Relaxed surfaces of Ca4Fe14O25 (P321)

Miller indices refer to the conventional cell with roughly a = 6.0 Å, c = 15.9 Å. A slab's termination, or an adsorbate's site, needn't be the most stable one. Unless it was free, the lattice is the bulk crystal's, which may come from another functional.

A (0001) slab (4 Ca, 14 Fe and 25 O atoms, net moment 20 μB), relaxed in r2SCAN+U with the first 18 atoms held:
43
Lattice="6.0029 0 0 -2.9983 5.2005 0 0 0 29.1421" pbc="T T F"
O 0 0 12.098
O 1.363 2.61 12.179
O -1.416 2.714 12.172
O 0.06 5.07 12.172
Fe -0.052 1.773 13.158
Fe 1.493 4.265 13.157
Fe -1.436 4.357 13.157
O 1.401 0.809 14.413
O 4.599 0.806 14.411
O 0.001 3.466 14.423
O 3.005 3.579 14.412
Fe 3.001 1.732 14.922
Fe 3.003 5.199 15.62
Fe 0.001 3.466 16.319
O 0 1.619 16.828
O 3.001 1.733 16.818
O -1.599 4.387 16.829
O 1.599 4.392 16.829
O 2.901 1.774 7.344
O 3.086 5.05 7.265
O 0.098 3.565 7.509
Fe 4.927 1.844 7.627
Fe 1.975 0.053 7.69
Fe 2.059 3.497 7.693
O 1.775 0.092 9.585
O 5.035 1.494 9.595
O 2.185 3.591 9.596
Fe -0.009 0.024 10.183
Ca -0.006 3.455 10.432
Ca 3.012 1.729 10.895
Fe 1.56 0.828 18.12
Fe 4.5 0.941 18.115
Fe 2.936 3.428 18.112
O 3.07 0.131 19.086
O 1.569 2.48 19.071
O 4.358 2.598 19.086
O 2.999 5.194 19.097
Ca 0.004 3.474 20.429
Ca 3.005 1.749 20.889
Fe 2.987 5.185 21.159
O 1.655 0.003 21.516
O -0.721 1.5 21.52
O 2.068 3.76 21.502

A (01-12) slab (12 Ca, 42 Fe and 75 O atoms, net moment 59.7 μB), relaxed in r2SCAN+U with the first 57 atoms held:
129
Lattice="6.0029 0 0 -0.007 18.9871 0 0 0 28.5641" pbc="T T F"
O 2.999 13.192 11.861
O 0.054 13.326 11.93
O 2.999 16.016 11.949
O 2.004 10.282 11.961
Fe 4.561 14.54 11.986
O -0.006 16.087 12.038
Fe 1.487 14.59 12.063
O 3.002 0.053 12.177
Fe 4.491 1.55 12.152
Fe 1.562 1.6 12.23
O 0.001 0.124 12.267
O 3.058 2.814 12.286
O 4.99 5.837 12.277
O -0.001 2.946 12.352
Fe 1.998 8.535 12.818
O 5.999 8.391 12.904
Fe 3 11.538 12.943
Ca 2.999 4.927 13.126
O 4.804 11.046 13.127
Fe 2.995 17.454 13.216
O 4.58 14.616 13.9
O 2.196 6.989 13.982
O 1.356 14.678 13.984
Fe 5.944 15.956 14.148
Ca -0.001 12.72 14.241
Fe 6.002 0.001 14.283
O 1.399 1.457 14.3
O 4.598 1.454 14.297
Ca 5.999 6.265 14.32
O 2.988 9.503 14.297
Fe 5.013 9.49 14.275
O 1.395 17.534 14.267
O 4.592 17.534 14.27
Fe 5.947 3.034 14.419
O 1.356 4.318 14.582
O 2.187 12.03 14.577
O 4.578 4.367 14.669
Fe 2.999 1.535 15.351
O 4.802 7.937 15.429
Ca 2.997 14.059 15.437
Fe 2.997 7.448 15.619
O 0.016 10.578 15.632
Fe 2.002 10.438 15.724
O -0.006 16.041 16.212
O 5.002 13.131 16.312
O 3.052 16.174 16.281
Fe 1.556 17.389 16.337
O -0.006 18.864 16.3
Fe 4.485 17.439 16.414
O 2.993 18.936 16.389
O 6 2.901 16.528
Fe 1.487 4.399 16.503
O 2.999 2.972 16.618
Fe 4.56 4.448 16.581
O 0.053 5.663 16.636
O 1.986 8.686 16.627
O 2.997 5.795 16.703
O 5.343 7.237 7.527
O 0.028 10.471 7.551
O 3.045 10.568 7.6
O 0.011 13.113 7.628
Fe 1.538 11.751 7.669
Fe 4.516 11.766 7.694
O 3.012 13.124 7.74
Fe 0.03 8.747 8.34
Fe 4.949 5.873 8.597
O 3.134 5.56 8.917
Ca 5.974 1.972 8.964
O 1.701 8.254 8.979
O 5.414 4.023 9.398
Fe 0.014 13.57 9.42
O 1.438 12.003 9.648
O 4.557 12.03 9.69
Fe 2.992 13.213 9.676
Ca 3.014 9.848 9.785
O 4.404 14.749 9.941
O 1.603 14.75 9.946
Fe 2.023 6.71 9.958
Fe 2.99 16.15 10.019
O 4.329 17.632 9.973
O 1.604 17.652 9.966
Ca 3.105 3.562 10.056
O 5.993 6.509 10.101
O 5.147 9.099 10.094
Fe 2.958 0.04 10.219
O 4.337 1.421 10.178
O 1.676 1.561 10.182
Fe 5.972 17.613 10.948
Fe 0.023 4.705 11.18
O 1.828 5.063 11.18
Ca 5.995 10.986 11.158
Fe 4.993 7.62 11.369
O 3.041 7.747 11.357
O 3.025 11.22 17.175
Fe 4.99 11.349 17.191
Ca 5.988 7.995 17.406
O 1.819 13.929 17.379
Fe 0.017 14.29 17.383
Fe 5.975 1.375 17.619
Fe 2.948 18.948 18.347
O 1.668 17.423 18.384
O 4.327 17.57 18.386
Fe 2.99 2.837 18.548
O 5.145 9.903 18.465
O 5.996 12.478 18.482
Ca 3.097 15.421 18.505
O 1.606 1.334 18.602
O 4.332 1.357 18.592
O 1.601 4.234 18.62
O 4.403 4.239 18.626
Fe 2.029 12.267 18.586
Ca 3.005 9.132 18.772
Fe 2.988 5.772 18.895
O 1.429 6.974 18.921
O 4.552 6.957 18.877
Fe 0.011 5.417 19.151
O 5.394 14.981 19.162
O 1.698 10.719 19.566
O 3.155 13.374 19.6
Ca 5.963 17.025 19.604
Fe 4.957 13.123 19.955
Fe 0.023 10.246 20.207
O 3.007 5.864 20.828
O 0.004 5.876 20.945
Fe 1.532 7.238 20.898
Fe 4.511 7.225 20.872
O 3.038 8.416 20.964
O 0.023 8.517 20.998
O 5.333 11.763 21.075

A (11-20) slab (16 Ca, 56 Fe and 100 O atoms, net moment 80 μB), relaxed in r2SCAN+U with the first 65 atoms held:
172
Lattice="10.3956 0 0 -0.0007 15.8851 0 0 0 27.2304" pbc="T T F"
Fe 5.198 0 12.115
Fe 8.663 0.699 12.115
O 1.733 1.197 12.114
O 6.817 1.209 12.117
Fe 3.422 2.463 12.061
O 5.197 3.522 12.113
Ca 8.661 4.756 12.112
Ca 1.729 5.221 12.111
Fe 5.196 5.498 12.112
O 1.719 7.775 12.093
O 5.197 7.943 12.133
O 8.676 8.11 12.093
Fe 5.199 10.387 12.112
Ca 8.666 10.664 12.111
Ca 1.733 11.13 12.112
O 5.198 12.363 12.113
Fe 6.973 13.422 12.061
O 3.578 14.676 12.117
O 8.662 14.688 12.114
Fe 1.732 15.186 12.115
O 0.125 3.441 12.174
O 10.27 12.444 12.174
O 4.386 1.208 13.516
O 2.583 3.448 13.475
O 7.812 12.437 13.475
O 6.009 14.677 13.516
Fe 0.932 2.463 13.607
Fe 9.463 13.423 13.607
O 9.587 1.207 13.714
Fe 6.038 2.463 13.679
O 7.681 3.448 13.699
O 2.714 12.437 13.699
Fe 4.357 13.422 13.679
O 0.808 14.678 13.714
O 5.081 5.982 13.935
O 5.314 9.903 13.935
O 8.889 6.011 14.112
Fe 1.741 7.943 14.101
Fe 5.197 7.943 14.103
Fe 8.654 7.942 14.101
O 1.506 9.874 14.112
O 1.616 6.012 14.306
O 8.779 9.873 14.306
Fe 0 0 15.118
Fe 3.465 0.699 15.118
O 1.619 1.209 15.12
O 6.93 1.197 15.117
Fe 8.62 2.463 15.064
O -0.001 3.522 15.116
Ca 3.464 4.756 15.115
Ca 6.927 5.221 15.114
Fe 10.394 5.498 15.115
O 6.917 7.775 15.097
O 0 7.943 15.136
O 3.478 8.11 15.097
Fe 0.001 10.387 15.115
Ca 3.468 10.664 15.114
Ca 6.931 11.13 15.115
O 0 12.363 15.116
Fe 1.775 13.422 15.064
O 3.464 14.688 15.117
O 8.776 14.676 15.12
Fe 6.93 15.186 15.118
O 5.323 3.441 15.177
O 5.072 12.444 15.177
O 7.522 3.143 7.578
O 2.873 12.742 7.578
O 4.326 1.304 7.705
O 6.069 14.581 7.705
Fe 5.89 2.217 7.88
O 5.059 6.196 7.936
O 5.335 9.689 7.936
Fe 4.505 13.668 7.88
O 8.876 6.172 8.055
O 1.519 9.713 8.055
O 1.597 6.043 8.271
O 8.798 9.842 8.271
Fe 1.736 7.899 8.392
Fe 5.197 7.943 8.358
Fe 8.659 7.986 8.392
Ca 6.891 5.218 8.779
Ca 3.504 10.667 8.779
Ca 3.493 4.949 9.018
Fe 10.346 5.496 9.019
Fe 0.049 10.389 9.019
Ca 6.901 10.936 9.018
Fe 3.376 0.735 9.133
Fe 8.539 2.608 9.065
Fe 1.856 13.277 9.065
Fe 7.019 15.151 9.133
O 1.491 1.082 9.159
O 6.938 1.184 9.221
O 5.266 3.496 9.17
O 10.222 3.588 9.161
O 0.173 12.297 9.161
O 5.129 12.389 9.17
O 3.457 14.701 9.221
O 8.904 14.803 9.159
O 6.958 7.776 9.271
O 0 7.943 9.272
O 3.437 8.109 9.271
Fe 0 0 9.452
O 7.69 3.55 10.437
O 2.705 12.335 10.437
O 9.53 1.303 10.539
Fe 0.821 2.579 10.521
Fe 9.573 13.306 10.521
O 0.864 14.582 10.539
Fe 6.08 2.509 10.621
O 2.506 3.456 10.629
O 7.889 12.43 10.629
Fe 4.315 13.376 10.621
O 4.378 1.226 10.761
O 6.017 14.659 10.761
O 10.289 5.971 10.917
O 0.106 9.914 10.917
O 3.681 6.001 11.136
O 6.714 9.884 11.136
Fe 0 7.943 11.166
Fe 6.942 7.912 11.183
Fe 3.453 7.973 11.183
O 6.814 5.992 11.359
O 3.58 9.893 11.359
O 9.581 1.23 16.518
O 0.814 14.656 16.518
Fe 0.807 2.47 16.606
O 7.768 3.423 16.552
O 2.627 12.462 16.552
Fe 9.588 13.416 16.606
Fe 6.072 2.54 16.7
O 2.397 3.564 16.744
O 7.998 12.321 16.744
Fe 4.323 13.345 16.7
O 4.329 1.327 16.751
O 6.066 14.558 16.751
O 10.211 5.921 16.959
O 0.184 9.964 16.959
O 3.649 5.988 17.12
Fe 0 7.943 17.073
Fe 3.403 7.935 17.103
Fe 6.992 7.95 17.103
O 6.746 9.897 17.12
O 6.856 5.973 17.344
O 3.539 9.913 17.344
Fe 5.198 0 17.81
O 1.709 7.704 17.902
O 8.685 8.181 17.902
Ca 8.654 4.752 18.02
Fe 5.188 5.59 17.983
Fe 5.206 10.295 17.983
Ca 1.741 11.133 18.02
Fe 8.596 0.728 18.129
O 6.7 1.092 18.116
O 1.774 1.2 18.062
Fe 3.354 2.682 18.097
O 5.065 3.697 18.103
Ca 1.674 5.271 18.131
O 5.197 7.943 18.101
Ca 8.721 10.614 18.131
O 5.33 12.188 18.103
Fe 7.041 13.203 18.097
O 8.621 14.686 18.062
O 3.695 14.793 18.116
Fe 1.799 15.157 18.129
O 0.079 3.493 18.17
O 10.316 12.392 18.17
Fe 0.761 2.221 19.387
Fe 9.634 13.664 19.387
O 9.569 1.315 19.559
O 2.376 3.278 19.602
O 8.019 12.607 19.602
O 0.826 14.57 19.559

A (10-10) slab (8 Ca, 28 Fe and 50 O atoms, net moment 40 μB), relaxed in r2SCAN+U:
86
Lattice="6.0029 0 0 -0.0006 15.8851 0 0 0 25.4461" pbc="T T F"
O 4.232 12.28 7.474
O 4.403 3.713 7.776
Ca 5.795 5.447 8.337
O 0.145 1.318 8.437
Ca 5.781 11 8.441
O 2.038 6.146 8.455
Fe 3.311 13.352 8.487
O 5.842 7.808 8.567
Fe 1.706 8.005 8.647
O 1.842 9.899 8.601
O 3.151 1.407 8.659
Fe 0.196 15.365 8.723
Fe 4.658 2.558 8.994
O 1.873 14.565 9.181
Fe 1.541 2.309 9.315
O 4.534 14.643 9.336
O 0.117 3.578 9.687
Fe 2.861 5.474 10.026
Fe 3.184 0.033 10.07
O 4.713 9.912 10.093
Fe 2.886 10.359 10.125
O 2.93 3.568 10.176
O 2.865 8.044 10.213
Fe 4.868 7.953 10.2
O 3.084 12.327 10.182
O 0.12 12.417 10.21
O 4.651 6.008 10.258
O 4.534 1.279 10.921
O 1.663 1.181 10.952
Fe 1.571 13.413 11.024
Fe 4.652 13.418 11.06
O 1.888 6.003 11.583
O 3.087 14.702 11.721
Fe 3.077 2.486 11.842
Ca 5.972 4.743 11.785
O 2.118 9.931 11.813
O 0.088 14.671 11.842
Fe 0.061 0.68 11.881
Fe 1.897 7.957 11.891
O 5.933 8.134 11.877
Ca 5.959 10.664 11.924
O 1.427 12.452 12.685
O 4.626 12.456 12.681
O 1.621 3.422 12.767
O 4.425 3.442 12.768
Ca 2.952 5.224 13.521
O 2.914 7.753 13.538
Fe 4.895 7.933 13.543
O 3.09 1.215 13.607
Fe 0.074 13.397 13.612
Fe 3.061 15.205 13.571
O 0.083 1.183 13.729
O 5.123 5.985 13.655
Ca 2.972 11.143 13.665
O 4.903 9.856 13.873
Fe 1.647 2.467 14.391
Fe 4.571 2.475 14.428
O 1.53 14.607 14.532
O 4.662 14.701 14.496
O 3.117 3.468 15.237
Fe 1.876 7.935 15.234
O 1.648 9.879 15.186
O 0.079 3.562 15.267
Fe 5.882 5.533 15.331
O 1.706 5.976 15.346
O 5.862 7.848 15.272
O 5.928 12.311 15.272
Fe 5.857 10.402 15.423
Fe 0.177 15.853 15.381
O 3.115 12.31 15.757
O 1.527 1.244 16.113
Fe 4.539 13.574 16.137
O 4.871 1.322 16.267
Fe 1.654 13.33 16.451
Fe 3.193 0.521 16.726
Fe 4.716 7.878 16.796
O 2.869 8.063 16.817
O 0.145 14.478 16.789
O 4.83 5.962 16.875
Fe 0.305 2.536 16.965
Ca 2.776 4.883 17.005
O 5.014 9.765 17.019
O 3.146 14.569 17.012
Ca 2.792 10.444 17.108
O 1.407 12.183 17.676
O 1.233 3.597 17.979

A (11-21) slab (16 Ca, 56 Fe and 100 O atoms, net moment 80 μB), relaxed in r2SCAN+U with the first 83 atoms held:
172
Lattice="10.3956 0 0 5.1971 16.1665 0 0 0 29.1809" pbc="T T F"
O 10.279 5.539 11.759
Fe 10.395 15.608 11.81
Fe 8.663 0.128 11.94
O 3.691 5.535 11.938
O 1.733 0.618 12.032
O 6.817 0.629 12.037
O 6.813 5.5 12.129
Fe 3.422 1.872 12.215
Fe 3.456 7.434 12.286
Fe 6.938 7.436 12.286
Fe 10.395 7.435 12.288
O 10.521 2.812 12.508
O 5.197 2.903 12.463
O 10.511 9.392 12.488
O 13.009 11.968 12.506
Ca 8.661 4.115 12.691
O 6.704 9.331 12.656
O 7.912 11.926 12.726
Ca 1.729 4.572 12.777
Fe 5.196 4.845 12.828
O 3.582 9.294 12.847
Fe 4.265 12.911 12.819
Fe 9.555 12.897 12.889
O 11.207 14.161 12.963
O 12.115 7.085 13.233
O 6.006 14.125 13.158
O 5.197 7.243 13.304
O 8.676 7.415 13.296
O 4.386 0.369 13.412
O 9.587 0.331 13.606
Fe 0.932 1.584 13.733
Fe 5.199 9.648 13.736
Fe 6.038 1.572 13.805
O 2.583 2.577 13.787
Ca 8.666 9.921 13.788
Ca 12.129 10.378 13.875
O 7.681 2.536 14.007
O 5.198 11.59 14.105
O 10.27 11.658 14.18
Fe 6.973 12.64 14.251
O 8.662 13.874 14.538
O 13.974 13.862 14.539
Fe 12.127 14.364 14.631
O 5.081 4.981 14.71
Fe 5.197 15.05 14.761
O 8.889 4.977 14.889
Fe 8.662 15.737 14.89
O 1.619 0.072 14.988
O 6.93 0.06 14.983
O 1.616 4.942 15.08
Fe 8.62 1.314 15.166
Fe 5.197 6.877 15.239
Fe 8.654 6.877 15.237
Fe 12.136 6.878 15.237
O 10.394 2.345 15.413
O 5.314 8.835 15.438
O 5.323 2.254 15.458
O 7.812 11.41 15.457
Ca 3.464 3.557 15.642
O 11.902 8.773 15.607
Ca 6.927 4.014 15.727
O 13.11 11.368 15.677
Fe 10.394 4.287 15.779
O 8.779 8.736 15.797
Fe 4.357 12.339 15.84
Fe 9.463 12.354 15.769
O 6.009 13.603 15.913
O 11.204 13.567 16.108
O 6.917 6.527 16.184
O 3.478 6.857 16.247
O 10.395 6.685 16.255
O 14.781 15.977 16.362
O 9.586 15.94 16.557
Fe 6.129 1.027 16.684
O 7.781 2.019 16.737
Fe 10.397 9.09 16.687
Ca 3.468 9.363 16.738
Fe 0.84 1.014 16.755
Ca 6.931 9.82 16.826
O 2.483 1.978 16.958
O 10.396 11.032 17.056
O 5.072 11.1 17.131
Fe 12.17 12.082 17.202
O 4.277 1.787 7.725
O 7.538 3.436 7.952
Fe 5.923 2.493 8.063
O 14.254 15.064 8.647
O 5.123 6.352 8.76
O 8.871 6.256 8.947
O 1.544 1.094 9.083
O 6.971 1.146 9.087
O 11.974 6.108 9.108
Fe 12.521 15.488 9.139
Fe 5.404 16.012 9.198
Fe 3.326 1.678 9.273
Fe 8.581 2.584 9.28
Ca 6.906 5.227 9.548
Fe 5.214 8 9.512
O 5.317 9.791 9.522
O 5.226 3.429 9.604
O 10.235 3.525 9.595
Fe 12.107 7.927 9.56
Fe 8.652 8.002 9.574
Ca 3.537 5.081 9.658
O 11.888 9.751 9.653
O 13.149 12.617 9.73
Fe 10.342 5.444 9.796
O 8.777 9.832 9.855
Fe 14.736 13.522 10.062
O 6.087 14.58 10.143
O 11.375 14.747 10.291
O 9.536 0.968 10.426
O 6.952 7.632 10.388
O 10.379 7.755 10.436
O 3.44 7.88 10.423
Ca 3.463 10.525 10.624
O 4.425 0.949 10.692
O 2.577 2.984 10.728
Fe 10.41 10.241 10.731
Fe 0.748 2.225 10.763
O 7.708 3.22 10.805
Ca 6.905 10.817 10.834
Fe 6.104 2.188 10.859
O 5.1 12.189 11.198
Fe 12.037 13.092 11.248
O 10.451 12.033 11.273
O 13.935 14.47 11.604
Fe 7.042 14.905 11.746
O 8.817 14.468 11.758
O 13.901 13.292 17.545
O 8.74 13.362 17.532
Fe 6.881 13.787 17.593
Fe 10.573 14.518 17.619
O 10.241 4.347 17.666
O 3.612 4.358 17.768
Fe 13.875 15.18 17.91
O 6.953 15.657 17.883
O 12.047 15.698 17.856
O 6.903 4.31 18.002
Fe 3.469 0.924 18.143
Fe 3.425 6.276 18.205
Fe 6.943 6.29 18.197
Fe 10.408 6.316 18.153
O 5.104 1.958 18.338
O 10.523 1.748 18.437
O 10.578 8.365 18.426
Ca 8.661 2.981 18.468
O 13.048 10.909 18.518
Fe 5.196 3.863 18.573
O 6.625 8.198 18.62
O 8.125 10.603 18.638
Ca 1.723 3.465 18.68
Fe 4.369 11.851 18.691
Fe 9.493 12.002 18.704
O 11.09 13.047 18.727
O 12.112 5.931 18.917
O 3.585 8.169 18.855
O 8.668 6.387 18.961
O 6.112 12.836 19.025
O 5.181 5.842 19.132
Fe 0.844 0.28 19.42
O 14.868 15.507 19.418
Fe 5.174 8.707 19.561
O 2.471 1.254 19.739
Ca 8.694 8.595 19.721
Ca 12.129 9.281 19.721
O 5.169 10.503 19.955
Fe 6.982 11.362 19.98
O 8.709 12.337 20.53
O 10.416 9.765 21.052
O 7.563 10.027 21.347
Fe 9.163 10.888 21.611

A (01-13) slab (12 Ca, 42 Fe and 75 O atoms, net moment 58.2 μB), relaxed in r2SCAN+U with the first 50 atoms held:
129
Lattice="6.0029 0 0 2.9914 22.2651 0 0 0 26.0115" pbc="T T F"
Ca 2.999 4.607 10.985
O 2.187 11.856 11.019
O 5.993 21.905 11.007
O 2.992 21.993 11.081
O 2.988 9.323 11.239
Fe 5.013 9.306 11.22
O 2.196 6.795 11.422
O 5.997 18.895 11.375
O 2.993 18.983 11.448
Ca 2.997 14.014 11.467
Fe 7.559 17.455 11.699
O 5.997 16.109 11.839
Fe 4.485 17.519 11.765
Ca 5.999 6.152 11.895
O 3.052 16.253 11.881
O 6.019 10.638 12.338
Fe 5.993 20.553 12.335
O 1.356 4.293 12.532
Fe 2.002 10.518 12.456
O 5.002 13.274 12.507
Fe 5.947 3.002 12.623
O 4.578 4.358 12.608
O 4.802 8.008 12.656
O 1.399 1.433 12.815
O 4.598 1.429 12.812
Fe 2.997 7.566 12.938
Fe 6.002 0.001 13.083
Fe 5.998 14.698 13.224
O 4.393 20.837 13.35
O 7.591 20.838 13.354
O 7.803 14.252 13.501
Fe 2.94 19.266 13.542
O 7.579 17.904 13.561
O 4.355 17.981 13.631
O 1.986 8.976 13.684
Fe 4.997 11.728 13.689
Fe 2.999 1.714 13.83
O 2.994 11.604 13.801
O 6.056 6.014 14.284
O 2.997 6.157 14.324
Ca 2.997 16.111 14.266
Fe 1.487 4.748 14.4
Fe 4.56 4.812 14.466
O 6 3.284 14.717
Ca 5.998 8.251 14.695
O 5.185 15.5 14.73
O 2.999 3.371 14.791
Fe 2.008 12.95 14.931
O 5.986 12.967 14.949
O 6.004 0.274 15.085
O 6.225 7.09 7.539
O 3.012 15.035 7.636
O 4.952 3.247 7.804
O 6.005 15.079 7.786
Ca 5.997 10.198 7.929
Fe 1.745 6.119 8.03
O 6.067 12.479 7.966
Fe 4.523 13.795 8.018
Ca 3.002 2.436 8.133
O 3.032 12.485 8.136
Fe 7.523 13.822 8.059
O 3.183 7.234 8.701
O 1.707 0.521 8.844
O 4.266 0.478 8.822
O 1.758 4.358 8.761
O 1.877 9.747 8.836
Fe 5.025 6.892 8.897
Fe 2.992 16.465 8.88
Fe 5.957 3.805 9.134
Fe 5.971 21.528 9.057
O 4.662 20.119 9.158
O 7.293 20.119 9.159
Fe 2.98 11.108 9.461
Fe 5.986 18.668 9.459
O 4.636 17.237 9.594
O 7.356 17.242 9.6
O 4.794 10.599 9.748
Fe 5.966 15.616 9.718
O 4.596 14.227 9.88
O 7.377 14.309 9.928
O 5.067 5.314 9.956
Fe 2.024 8.17 9.97
Fe 2.979 20.329 10.081
O 5.989 8.045 10.15
O 3.036 2.343 10.497
O 6.014 2.44 10.603
Ca 6.006 12.45 10.555
Fe 1.541 1.14 10.721
Fe 4.501 1.11 10.67
O 2.998 0.348 15.093
O 5.191 10.428 15.109
Ca 5.929 17.691 15.28
Fe 4.532 21.113 15.431
O 2.988 19.837 15.539
Fe 7.499 21.162 15.477
Ca 2.994 9.777 15.579
O 6.043 19.953 15.619
Fe 5.99 1.93 16.08
O 3.013 14.232 16.118
O 4.359 7.963 16.223
Fe 5.044 14.064 16.203
O 8.061 16.99 16.212
O 1.593 8.019 16.279
Fe 2.964 6.626 16.425
O 1.766 11.63 16.374
O 1.64 5.01 16.558
O 4.354 5.011 16.553
Fe 2.99 3.587 16.705
Fe 5.944 11.132 16.691
O 1.669 2.137 16.995
O 4.298 2.138 16.989
Fe 2.984 18.478 17.038
Fe 2.978 0.73 17.074
Fe 7.864 15.418 17.063
O 4.733 18.099 17.227
Fe 5.999 5.71 17.338
O 4.774 12.445 17.35
O 4.696 21.747 17.295
O 7.254 21.792 17.325
O 6.257 14.808 17.405
O 6.028 9.75 18.009
Ca 5.966 19.817 18.009
Fe 1.505 8.4 18.138
Fe 4.52 8.381 18.094
O 3.046 9.697 18.22
Ca 2.916 11.853 18.224
O 7.911 18.953 18.346
O 3.001 7.121 18.364
O 6.005 7.191 18.543

A (01-13) slab (12 Ca, 42 Fe and 75 O atoms, net moment 58.1 μB), relaxed in r2SCAN+U with the first 50 atoms held:
129
Lattice="6.0029 0 0 2.9914 22.2651 0 0 0 26.0115" pbc="T T F"
Ca 2.999 4.607 10.985
O 2.187 11.856 11.019
O 5.993 21.905 11.007
O 2.992 21.993 11.081
O 2.988 9.323 11.239
Fe 5.013 9.306 11.22
O 2.196 6.795 11.422
O 5.997 18.895 11.375
O 2.993 18.983 11.448
Ca 2.997 14.014 11.467
Fe 7.559 17.455 11.699
O 5.997 16.109 11.839
Fe 4.485 17.519 11.765
Ca 5.999 6.152 11.895
O 3.052 16.253 11.881
O 6.019 10.638 12.338
Fe 5.993 20.553 12.335
O 1.356 4.293 12.532
Fe 2.002 10.518 12.456
O 5.002 13.274 12.507
Fe 5.947 3.002 12.623
O 4.578 4.358 12.608
O 4.802 8.008 12.656
O 1.399 1.433 12.815
O 4.598 1.429 12.812
Fe 2.997 7.566 12.938
Fe 6.002 0.001 13.083
Fe 5.998 14.698 13.224
O 4.393 20.837 13.35
O 7.591 20.838 13.354
O 7.803 14.252 13.501
Fe 2.94 19.266 13.542
O 7.579 17.904 13.561
O 4.355 17.981 13.631
O 1.986 8.976 13.684
Fe 4.997 11.728 13.689
Fe 2.999 1.714 13.83
O 2.994 11.604 13.801
O 6.056 6.014 14.284
O 2.997 6.157 14.324
Ca 2.997 16.111 14.266
Fe 1.487 4.748 14.4
Fe 4.56 4.812 14.466
O 6 3.284 14.717
Ca 5.998 8.251 14.695
O 5.185 15.5 14.73
O 2.999 3.371 14.791
Fe 2.008 12.95 14.931
O 5.986 12.967 14.949
O 6.004 0.274 15.085
O 6.241 7.166 7.54
O 3.041 15.12 7.664
O 4.929 3.343 7.793
O 6.029 15.083 7.751
Fe 1.739 6.141 8.027
Ca 5.999 10.118 7.979
Fe 4.56 13.796 7.998
Fe 7.538 13.821 8.009
Ca 3.012 2.44 8.144
O 3.059 12.51 8.132
O 6.097 12.468 8.054
O 3.193 7.247 8.692
O 4.3 0.523 8.818
O 1.671 0.576 8.842
O 1.752 4.39 8.762
O 1.914 9.752 8.823
Fe 5.032 6.894 8.886
Fe 5.956 3.815 9.137
Fe 5.965 21.548 9.054
Fe 2.991 16.117 9.221
O 4.64 20.075 9.152
O 7.313 20.076 9.156
Fe 2.985 11.125 9.447
Fe 5.983 18.707 9.453
Fe 5.99 15.697 9.647
O 4.601 17.192 9.599
O 7.397 17.216 9.598
O 4.795 10.637 9.773
O 4.535 14.385 9.853
O 7.54 14.504 9.857
O 5.075 5.342 9.961
Fe 2.037 8.164 9.969
O 5.993 8.085 10.123
Fe 2.977 20.328 10.066
O 3.037 2.358 10.507
O 6.01 2.464 10.609
Ca 6.01 12.454 10.559
Fe 1.535 1.15 10.7
Fe 4.505 1.114 10.65
O 2.998 0.347 15.095
O 5.187 10.427 15.103
Ca 5.928 17.692 15.289
Fe 4.533 21.114 15.428
O 2.988 19.835 15.537
Fe 7.498 21.162 15.474
Ca 2.994 9.768 15.593
O 6.043 19.952 15.619
Fe 5.99 1.929 16.077
O 3.012 14.236 16.107
O 4.374 7.945 16.226
Fe 5.042 14.059 16.209
O 8.059 16.988 16.207
O 1.583 7.996 16.28
Fe 2.968 6.621 16.447
O 1.765 11.629 16.366
O 1.633 5.009 16.56
O 4.365 5.01 16.555
Fe 2.99 3.581 16.704
Fe 5.942 11.125 16.696
O 1.669 2.139 16.995
O 4.298 2.139 16.989
Fe 2.984 18.478 17.037
Fe 2.978 0.727 17.075
Fe 7.863 15.418 17.062
O 4.734 18.094 17.227
Fe 6.001 5.776 17.273
O 4.766 12.444 17.345
O 4.696 21.747 17.296
O 7.253 21.791 17.326
O 6.257 14.803 17.404
O 6.032 9.763 18.004
Ca 5.965 19.812 18.01
Fe 1.51 8.4 18.143
Fe 4.52 8.382 18.101
O 3.049 9.703 18.215
Ca 2.908 11.846 18.226
O 7.911 18.951 18.344
O 3.005 7.099 18.363
O 6.006 7.167 18.538
